Relaxed structures from a DFT study of the gas-phase ligand exchange WF6 + SiH3N(CH3)2 → W(N(CH3)2)F5 + SiH3F

They can include metastable forms and fragments. Learned potentials proposed many of the starting structures.

The reactants' complex (2 C, 6 F, 9 H, 1 N, 1 Si and 1 W atoms, singlet), relaxed in ωB97X-D3(BJ):
20
pbc="F F F"
W -1.672 -0.62 0.685
F -0.426 -1.047 1.995
F -1.7 1.23 0.959
F -2.739 -0.444 2.2
F -3.043 -1.837 0.396
F -2.208 -0.065 -1.008
F -0.78 -2.063 -0.169
C 0.151 1.149 -1.3
H 1.118 1.579 -1.606
H -0.286 0.603 -2.143
H -0.529 1.96 -1.009
N 0.359 0.233 -0.145
C 1.091 0.992 0.911
H 0.458 1.804 1.29
H 1.358 0.325 1.738
H 2.009 1.423 0.484
Si 1.453 -1.104 -0.703
H 2.708 -0.371 -1.027
H 0.946 -1.707 -1.948
H 1.729 -2.04 0.4
